Relaxed structures: amorphous Ta44Si37Hf19 oxide

A learned potential made each cell by melting and quenching, and DFT then relaxed it at 0 K.

A cell of the glass, with its volume free (Hf6O71Si12Ta14), relaxed in r2SCAN+rVV10:
103
Lattice="11.4468 0 0 0 11.4468 0 0 0 11.4468" pbc="T T T"
O 5.579 10.389 0.204
O 2.836 11.019 0.22
O 8.372 3.227 0.362
Ta 1.312 10.072 0.537
O 6.035 4.975 0.725
Si 9.892 3.206 0.816
O 0.084 0.369 0.864
O 4.305 1.683 1.148
O 2.123 3.307 1.303
O 3.507 5.85 1.315
O 10.337 4.63 1.455
Hf 5.879 8.93 1.493
O 10.723 9 1.497
O 7.878 8.957 1.695
O 3.743 8.812 1.912
O 9.998 2.172 2.05
Si 10.578 0.703 2.174
Si 9.298 9.529 2.163
O 9.306 11.148 2.154
O 1.506 7.248 2.433
Ta 3.349 2.655 2.547
O 5.483 7.05 2.632
O 1.346 10.041 2.617
Ta 3.422 7.23 2.72
O 4.962 3.568 2.899
Si 9.766 5.102 2.906
Hf 6.192 5.157 2.898
O 5.468 10.388 2.949
O 8.151 5.095 2.951
O 10.383 6.58 3.111
O 2.683 0.952 3.176
Ta 0.035 8.063 3.236
O 0.048 0.623 3.505
Si 1.51 11.361 3.614
O 9.669 9.084 3.722
O 2.503 3.653 3.993
O 10.369 4.155 4.064
O 3.23 7.331 4.606
Ta 5.823 10.395 4.706
O 5.783 5.442 4.841
O 6.978 8.977 4.82
O 6.948 0.434 4.926
O 0.615 8.021 5
O 1.763 10.884 5.109
O 9.252 2.132 5.434
Si 10.238 3.4 5.474
O 6.869 3.29 5.711
Hf 8.827 8.836 5.654
Ta 1.95 3.622 5.782
O 1.451 5.474 5.811
O 9.251 6.939 5.764
O 4.299 10.61 5.78
O 0.266 2.824 5.876
Ta 7.562 1.64 6.22
Si 6.232 4.715 6.188
Ta 2.088 7.254 6.243
O 10.083 10.339 6.186
O 3.12 2.22 6.305
Si 2.743 10.556 6.353
O 9.736 4.442 6.602
O 2.537 9.025 6.761
Si 8.958 5.83 6.899
O 7.361 5.54 7.007
O 5.054 4.303 7.228
O 3.526 6.454 7.272
O 7.77 9.038 7.335
O 2.442 0.046 7.6
O 8.724 0.707 7.555
Si 10.019 11.117 7.583
O 6.396 1.383 7.699
O 2.351 3.986 7.777
O 1.127 7.214 8.103
O 11.167 0.613 8.233
Hf 2.905 1.811 8.304
O 9.478 6.432 8.288
Ta 3.828 5.038 8.486
O 9.687 10.019 8.744
Si 8.14 9.476 8.846
O 7.826 3.085 9.083
Ta 7.508 1.187 9.348
O 7.224 10.69 9.38
O 4.144 0.842 9.481
O 1.376 1.852 9.709
O 5.485 5.174 9.692
Si 9.213 6.951 9.793
O 3.35 3.6 9.934
O 3.21 6.368 9.936
Ta 1.076 7.057 9.936
O 8.191 8.209 9.85
Ta 11.158 0.832 10.155
O 9.287 0.918 10.217
O 10.695 7.391 10.308
O 0.414 10.523 10.348
O 0.871 5.271 10.432
Hf 7.279 4.275 10.571
O 8.512 5.758 10.604
O 6.322 1.505 10.766
Hf 1.581 3.526 10.888
O 11.01 2.757 11.123
Ta 4.665 0.487 11.23
O 1.699 8.376 11.21
Ta 4.684 6.091 11.27
O 5.502 7.697 11.347

A cell of the glass, with its volume free (Hf6O69Si11Ta14), relaxed in r2SCAN+rVV10:
100
Lattice="11.1019 0 0 0 11.1019 0 0 0 11.1019" pbc="T T T"
O 8.737 5.686 0.108
O 9.686 8.166 0.339
O 6.344 9.722 0.642
Si 10.163 9.641 0.756
O 8.898 10.617 0.842
O 4.907 2.077 1.034
O 1.809 8.385 0.968
Hf 4.436 10.915 0.994
O 0.27 5.745 1.061
Si 5.807 8.19 1.057
Si 10.739 2.41 1.48
O 4.303 8.781 1.513
O 2.523 0.029 1.632
O 0.977 3.333 1.624
O 9.4 3.253 1.825
O 2.869 5.956 1.853
O 6.56 7.48 2.238
O 10.945 9.663 2.163
O 11.002 1.182 2.508
Ta 2.78 7.718 2.477
O 5.466 0.284 2.612
Si 5.58 1.911 2.572
Ta 1.319 4.952 2.568
O 7.026 2.586 2.656
Si 8.308 3.511 3.041
Ta 1.244 10.997 2.979
O 7.878 5.046 3.235
O 9.46 7.576 3.18
O 1.088 6.881 3.339
O 1.838 9.218 3.574
O 4.644 2.451 3.78
O 2.648 4.178 3.767
Hf 7.665 6.95 3.838
O 0.096 4.471 3.995
O 3.846 7.479 3.969
Ta 10.963 8.29 3.965
O 2.14 1.114 4.172
O 9.026 2.956 4.398
O 7.476 9.01 4.432
O 10.877 10.288 4.548
Ta 3.005 2.669 4.791
O 5.859 6.724 5.223
O 6.699 0.882 5.341
Ta 10.645 3.283 5.388
Si 4.505 7.658 5.42
O 10.561 7.764 5.64
O 5.004 9.197 5.551
Ta 6.711 10.035 5.717
O 8.311 6.374 5.808
O 10.634 1.414 5.907
Si 10.316 10.966 5.905
O 1.507 3.047 6.023
O 6.409 3.721 6.293
O 8.751 10.702 6.287
O 3.998 2.21 6.423
O 3.544 7.211 6.603
Ta 5.887 1.951 6.664
O 10.072 4.349 6.711
Hf 6.647 5.636 6.745
O 3.407 4.588 7.032
O 5.304 0.023 7.235
O 0.866 6.37 7.175
Hf 9.97 6.38 7.169
O 10.915 10.184 7.221
O 7.277 9.099 7.271
O 2.495 9.934 7.454
Ta 2.536 6.022 7.887
Hf 2.522 3.013 8.096
Ta 8.89 9.745 8.121
O 8.071 5.49 8.171
O 5.686 6.415 8.278
O 9.569 8.061 8.344
O 6.505 1.934 8.436
Ta 4.023 10.46 8.429
O 2.774 0.977 8.519
Hf 1.122 10.941 8.613
O 0.571 1.908 8.687
O 4.949 8.895 8.924
O 9.781 0.314 9.045
O 1.832 4.584 9.003
O 10.265 5.51 9.218
O 9.196 2.95 9.303
O 4.168 2.99 9.358
O 3.394 6.876 9.43
Si 4.946 7.332 9.364
Si 10.272 1.787 9.526
O 7.813 9.862 9.667
Ta 8.377 4.583 9.759
O 0.789 7.591 9.849
O 2.496 9.855 9.93
O 4.673 0.337 10.142
Ta 5.646 2.269 10.193
O 6.723 3.86 10.366
Si 1.452 8.843 10.609
O 0.207 10.003 10.675
Ta 10.483 6.548 10.789
O 5.658 7.274 10.839
O 7.066 1.042 10.952
Si 7.551 10.64 11.047
O 10.662 1.796 11.097

A cell of the glass, with its volume free (Hf6O71Si12Ta14), relaxed in r2SCAN+rVV10:
103
Lattice="11.1338 0 0 0 11.1338 0 0 0 11.1338" pbc="T T T"
Ta 0.062 0.419 0.219
O 10.224 7.027 0.233
O 7.485 8.134 0.247
O 1.412 1.805 0.379
O 3.257 3.895 0.359
O 1.261 5.511 0.496
Ta 5.825 1.264 0.567
O 9.92 1.81 0.582
O 7.582 5.455 0.603
O 3.938 1.431 0.721
O 10.009 4.446 0.757
O 6.227 10.449 0.969
Si 10.915 5.757 1.096
O 1.602 8.102 1.093
Si 2.602 5.042 1.292
Hf 5.802 6.05 1.632
O 3.597 6.31 1.586
Ta 3.431 8.531 1.563
O 6.802 2.113 1.792
O 5.308 8.096 1.981
Ta 7.201 8.96 1.955
O 0.191 10.817 1.978
O 8.939 9.647 2.05
O 3.392 10.309 2.358
O 10.961 6.091 2.648
O 2.171 4.302 2.668
O 5.589 4.466 2.699
O 7.344 7.112 2.804
Si 10.256 10.114 2.958
O 1.583 1.731 3.109
Ta 2.981 0.654 3.525
Hf 6.558 2.969 3.612
O 10.888 8.811 3.614
O 2.528 7.968 3.722
O 9.702 0.1 3.979
O 7.212 1.035 4.013
O 4.472 1.877 4.007
O 7.327 9.378 4.027
O 8.191 3.959 4.092
Hf 0.738 7.156 4.062
Ta 1.374 3.576 4.243
O 10.675 3.173 4.457
O 5.305 8.013 4.479
Ta 7.053 7.355 4.811
O 1.256 5.303 4.941
O 2.678 10.686 4.949
Ta 8.106 10.852 4.98
O 9.015 7.265 5.119
Si 9.288 3.559 5.201
O 2.484 2.494 5.334
O 6.165 5.75 5.323
Hf 3.687 8.706 5.274
Si 4.2 2.583 5.574
O 4.079 4.222 5.579
O 6.054 2.743 5.663
O 8.672 2.278 6.028
O 9.356 9.704 6.033
O 0.311 7.754 6.074
O 4.87 10.131 6.123
Si 4.774 5.54 6.17
O 3.652 6.769 6.233
Si 9.841 8.181 6.214
O 9.534 4.653 6.402
O 7.207 0.342 6.598
Si 7.164 1.949 6.593
O 6.946 8.043 6.62
O 4.228 1.562 6.838
O 2.787 9.078 7.147
O 0.307 2.921 7.272
Ta 3.732 10.918 7.361
O 1.878 0.433 7.573
Hf 1.875 7.323 7.641
O 5.255 5.291 7.706
O 9.314 7.773 7.722
O 0.795 5.609 7.806
Ta 10.534 4.522 8.028
Si 7.735 8.111 8.021
O 6.959 2.552 8.058
Ta 1.079 1.775 8.545
O 5.162 8.288 8.805
O 7.514 9.441 8.882
O 7.273 6.851 9.037
O 0.75 8.152 9.012
O 4.62 10.937 9.012
O 3.042 6.532 9.06
Ta 4.89 6.497 9.129
O 9.421 5.424 9.309
O 10.924 0.774 9.391
O 2.713 2.349 9.432
Si 7.108 2.3 9.612
O 10.982 3.376 9.684
Hf 5.888 9.749 9.968
O 6.995 0.717 10.143
O 8.428 3.073 10.096
O 5.821 2.785 10.48
Ta 8.437 6.505 10.568
Ta 0.561 8.751 10.743
O 1.553 10.329 10.706
O 5.293 5.939 10.815
Si 9.847 3.186 10.875
O 10.205 9.843 10.909
Si 2.846 2.393 11.058
O 4.106 9.009 11.079

A cell of the glass, with its volume free (Hf6O71Si12Ta14), relaxed in r2SCAN+rVV10:
103
Lattice="11.6109 0 0 0 11.6109 0 0 0 11.6109" pbc="T T T"
O 3.946 2.168 0.033
Ta 7.726 1.688 0.166
O 5.875 6.754 0.309
Si 1.227 10.797 0.26
O 2.57 0.056 0.489
O 11.07 5.83 0.526
O 4 4.522 0.638
Ta 4.123 6.344 0.939
Ta 0.608 7.317 0.869
Ta 4.447 0.441 0.958
O 1.39 9.294 0.955
O 6.29 1.122 1.245
Ta 2.39 2.964 1.239
O 8.567 4.561 1.2
O 9.21 1.422 1.295
O 0.029 11.278 1.298
O 2.207 6.755 1.614
O 0.77 2.184 1.706
O 11.116 8.065 2.174
Hf 10.833 1.193 2.424
O 4.474 10.875 2.395
O 3.542 1.926 2.491
O 1.988 4.424 2.466
O 4.637 6.527 2.734
Si 8.263 4.563 2.763
Hf 0.407 9.76 2.84
O 8.218 3.016 3.227
O 1.946 10.922 3.266
O 6.925 5.271 3.373
O 9.505 5.35 3.478
O 10.484 10.933 3.516
Si 3.477 10.667 3.674
O 7.86 0.523 4.025
O 3.702 9.086 3.969
O 10.956 1.984 4.221
O 4.088 4.306 4.185
Ta 2.228 4.953 4.206
O 8.179 9.153 4.164
Si 7.541 2.081 4.357
O 5.971 2.29 4.397
Ta 5.393 5.782 4.365
O 0.857 8.782 4.528
Hf 4.051 2.106 4.583
Ta 8.909 10.667 4.593
O 0.665 6.067 4.65
O 3.898 0.135 4.787
O 1.845 3.284 4.948
O 3.264 6.557 4.964
O 5.502 7.534 5.147
Si 3.954 8.071 5.173
Ta 9.837 5.747 5.272
Si 0.464 7.541 5.416
O 8.285 2.52 5.74
O 10.468 7.476 5.702
Hf 0.14 2.595 5.961
O 10.672 4.339 6.001
O 5.795 4.971 6.089
O 8.228 5.719 6.159
O 9.167 10.814 6.444
O 4.033 2.242 6.535
O 3.455 8.844 6.494
O 1.218 7.544 6.835
O 0.314 0.902 6.87
Si 6.992 5.228 7.132
Si 8.311 2.534 7.351
Si 2.131 8.76 7.43
O 1.149 3.53 7.527
O 1.221 10.068 7.614
O 7.934 1.06 7.878
O 9.864 2.716 7.867
O 7.459 3.826 7.85
Si 8.86 11.291 7.977
O 6.761 6.414 8.18
Hf 4.113 1.434 8.259
O 5.172 11.245 8.426
Ta 0.626 0.029 8.571
O 7.877 10.209 8.646
O 10.242 11.498 8.748
O 2.379 0.711 8.762
O 2.7 8.279 8.844
O 3.364 3.246 9.247
O 1.975 5.703 9.246
O 5.632 2.191 9.349
Ta 1.543 3.872 9.289
Si 10.435 2.822 9.408
O 0.191 1.973 9.522
O 11.004 4.356 9.683
Ta 6.287 10.534 9.69
O 5.349 5.219 9.902
Si 2.212 7.18 9.89
O 6.156 8.619 9.899
Ta 6.535 6.76 10.085
O 0.743 10.793 10.354
O 9.226 2.852 10.531
Ta 5.007 3.472 10.548
O 8.311 6.274 10.469
O 7.493 0.273 10.608
O 0.813 7.605 10.59
O 3.422 7.144 10.951
O 1.643 3.59 11.241
Hf 9.606 4.964 11.191
O 5.128 10.953 11.208
O 6.672 3.284 11.458

A cell of the glass, with its volume free (Hf6O69Si11Ta14), relaxed in r2SCAN+rVV10:
100
Lattice="10.9822 0 0 0 10.9822 0 0 0 10.9822" pbc="T T T"
O 7.836 2.927 0.167
O 10.565 7.174 0.332
O 1.216 10.699 0.379
O 9.564 10.236 0.486
Hf 8.643 7.245 0.572
O 10.284 2.033 0.665
O 3.064 3.953 0.818
O 5.636 4.358 0.914
O 8.481 5.215 0.914
Ta 10.824 0.429 1.482
Ta 9.272 3.455 1.461
Si 3.952 8.111 1.565
Si 4.403 3.647 1.713
O 4.506 2.044 1.775
O 4.341 9.647 1.926
O 2.383 7.787 1.952
O 8.427 8.256 2.177
O 10.759 4.329 2.311
O 4.88 7.065 2.437
O 6.842 0.695 2.573
Hf 4.929 0.388 2.712
O 1.017 1.231 2.711
O 0.529 9.572 2.699
O 8.588 2.532 2.855
O 9.483 0.196 2.975
Si 1.33 8.14 3.119
O 4.132 4.219 3.208
O 10.968 7.294 3.493
Si 8.087 1.02 3.565
O 8.978 5.507 3.704
Hf 9.454 9.114 3.671
O 1.843 5.5 3.832
Ta 10.928 5.201 4.023
Si 5.241 6.849 4.007
O 3.295 0.581 4.1
Hf 1.313 10.958 4.204
Si 3.217 4.846 4.409
O 6.498 5.916 4.412
O 7.933 10.415 4.446
O 5.606 8.336 4.55
O 2.184 8.523 4.476
O 5.455 0.103 4.743
O 4.023 6.208 4.865
O 7.792 1.836 4.987
O 8.27 8.026 4.968
O 0.253 3.728 5.072
O 10.763 9.837 5.078
Ta 8.196 6.145 5.26
Ta 6.622 9.58 5.541
Si 3.96 0.121 5.591
O 0.563 1.238 5.556
O 2.917 3.779 5.593
O 10.13 5.963 5.904
O 2.402 10.484 6.05
Si 7.505 2.84 6.198
O 8.322 4.242 6.182
O 5.911 3.169 6.373
O 4.627 9.687 6.431
Hf 1.356 2.853 6.529
Ta 2.522 8.438 6.491
O 4.06 1.203 6.824
Hf 0.06 10.609 6.93
O 9.117 10.851 6.95
O 0.855 8.705 7.136
O 7.218 8.749 7.1
O 6.534 0.06 7.157
O 2.82 6.812 7.316
O 7.982 6.432 7.394
O 8.003 2.161 7.6
O 0.104 3.868 7.737
Ta 9.634 5.079 7.749
Si 7.964 0.562 7.814
O 1.136 1.139 7.913
Ta 4.845 2.782 7.915
O 2.994 3.247 8.314
O 5.309 7.003 8.346
O 3.344 9.062 8.294
Ta 4.843 10.525 8.358
Ta 7.019 7.637 8.609
O 10.43 6.485 8.737
O 5.401 1.37 8.984
O 5.768 3.967 9.093
O 8.523 4.491 9.124
O 10.763 10.323 9.115
Ta 3.533 7.264 9.216
O 5.916 9.371 9.258
O 8.225 0.148 9.352
O 3.379 0.115 9.58
O 3.446 5.421 9.615
Ta 1.588 0.473 9.675
O 1.694 7.485 9.772
O 8.584 8.549 9.759
Si 9.314 10.05 9.902
Ta 2.314 3.991 10.113
Si 0.395 6.61 10.054
O 1.593 2.205 10.319
O 7.104 6.522 10.289
O 0.797 5.035 10.369
Ta 7.01 4.454 10.504
O 4.15 7.812 10.964
